Relaxed structures from a DFT study of the gas-phase ligand exchange Hf(CH3O)4 + AlH3 → HfH(CH3O)3 + AlH2(CH3O)

They can include metastable forms and fragments. Learned potentials proposed many of the starting structures.

A free molecule (4 C, 12 H, 1 Hf and 4 O atoms, singlet), relaxed in ωB97X-D3(BJ):
21
pbc="F F F"
Hf 0.001 -0.002 0.003
C 0.912 -1.947 -2.535
H 0.209 -1.84 -3.38
H 0.921 -3.009 -2.23
H 1.923 -1.686 -2.895
O 0.537 -1.13 -1.472
C -2.752 1.668 -0.824
H -3.58 1.437 -0.129
H -3.079 1.406 -1.846
H -2.573 2.758 -0.791
O -1.602 0.965 -0.475
C 2.438 2.157 0.675
H 2.089 3.197 0.549
H 3.296 1.999 -0.003
H 2.797 2.04 1.714
O 1.415 1.253 0.399
C -0.598 -1.877 2.682
H 0.065 -1.591 3.518
H -0.43 -2.947 2.463
H -1.644 -1.757 3.018
O -0.345 -1.095 1.558

A free molecule (3 C, 10 H, 1 Hf and 3 O atoms, singlet), relaxed in ωB97X-D3(BJ):
17
pbc="F F F"
Hf -0.459 -0.541 -0.394
C 2.706 -1.505 -0.572
H 2.864 -2.422 -1.165
H 3.085 -1.684 0.449
H 3.302 -0.693 -1.026
O 1.35 -1.17 -0.547
C -1.438 -0.411 2.769
H -1.699 0.633 3.017
H -0.603 -0.724 3.421
H -2.31 -1.048 2.994
O -1.086 -0.528 1.422
C -0.841 2.419 -1.831
H 0.144 2.779 -2.177
H -1.529 2.414 -2.694
H -1.229 3.134 -1.084
O -0.738 1.138 -1.284
H -1.519 -1.79 -1.298

A free molecule (1 Al, 1 C, 5 H and 1 O atoms, singlet), relaxed in ωB97X-D3(BJ):
8
pbc="F F F"
Al -1.513 -0.048 -0.427
C 1.222 0.096 0.271
H 0.965 -0.598 1.094
H 2 -0.382 -0.348
H 1.656 1.008 0.716
O 0.107 0.427 -0.521
H -1.943 -1.042 0.73
H -2.493 0.54 -1.514

The products' complex (1 Al, 4 C, 15 H, 1 Hf and 4 O atoms, singlet), relaxed in ωB97X-D3(BJ):
25
pbc="F F F"
Hf -0.014 0.528 -0.528
C -1.373 2.835 1.416
H -1.917 3.634 0.884
H -2.058 2.39 2.161
H -0.529 3.296 1.96
O -0.919 1.872 0.515
C 3.094 1.385 0.189
H 3.011 2.058 1.061
H 3.645 1.919 -0.605
H 3.691 0.505 0.489
O 1.834 1.001 -0.269
C -2.868 -0.662 0.547
H -3.641 -1.074 -0.122
H -3.042 0.415 0.678
H -2.936 -1.162 1.527
O -1.579 -0.867 -0.017
C 1.848 -2.043 -1.318
H 1.742 -2.544 -2.294
H 2.577 -1.225 -1.411
H 2.218 -2.772 -0.577
O 0.596 -1.516 -0.902
Al -0.856 -2.5 -0.407
H -0.384 1.062 -2.266
H -1.584 -3.207 -1.633
H -0.557 -3.329 0.923

The products' complex (1 Al, 4 C, 15 H, 1 Hf and 4 O atoms, singlet), relaxed in ωB97X-D3(BJ):
25
pbc="F F F"
Hf -0.189 -0.39 -0.614
C -0.036 2.292 -2.543
H 1.028 2.398 -2.82
H -0.63 2.247 -3.473
H -0.338 3.198 -1.986
O -0.242 1.143 -1.78
C 0.739 -2.214 1.938
H 0.13 -3.053 2.31
H 1.426 -2.583 1.164
H 1.327 -1.797 2.773
O -0.103 -1.211 1.385
C 2.941 -1.284 -1.185
H 3.074 -2.172 -1.827
H 3.392 -0.417 -1.699
H 3.496 -1.454 -0.244
O 1.586 -1.066 -0.932
C -2.404 1.748 0.504
H -2.116 2.576 1.172
H -2.316 2.079 -0.54
H -3.45 1.468 0.706
O -1.553 0.629 0.718
Al -1.313 -0.214 2.318
H -0.578 0.741 3.365
H -2.589 -1.05 2.771
H -1.282 -1.613 -1.479

An intermediate (1 Al, 4 C, 15 H, 1 Hf and 4 O atoms, singlet), relaxed in ωB97X-D3(BJ):
25
pbc="F F F"
Hf 0.021 0.144 -0.302
C 1.758 -1.098 -2.83
H 1.682 -0.413 -3.693
H 1.323 -2.07 -3.12
H 2.828 -1.251 -2.603
O 1.091 -0.573 -1.722
C -2.112 2.431 -1.376
H -3.09 1.936 -1.504
H -1.782 2.806 -2.36
H -2.246 3.297 -0.703
O -1.176 1.541 -0.848
C 2.198 1.767 1.607
H 1.91 2.833 1.613
H 3.207 1.685 1.164
H 2.259 1.425 2.657
O 1.278 1.006 0.89
C -0.194 -1.334 2.595
H 0.588 -0.6 2.833
H 0.199 -2.351 2.752
H -1.059 -1.175 3.259
O -0.593 -1.176 1.239
Al -1.872 -2.148 0.342
H -3.317 -1.833 0.934
H -1.387 -3.653 0.15
H -1.512 -1.197 -0.974
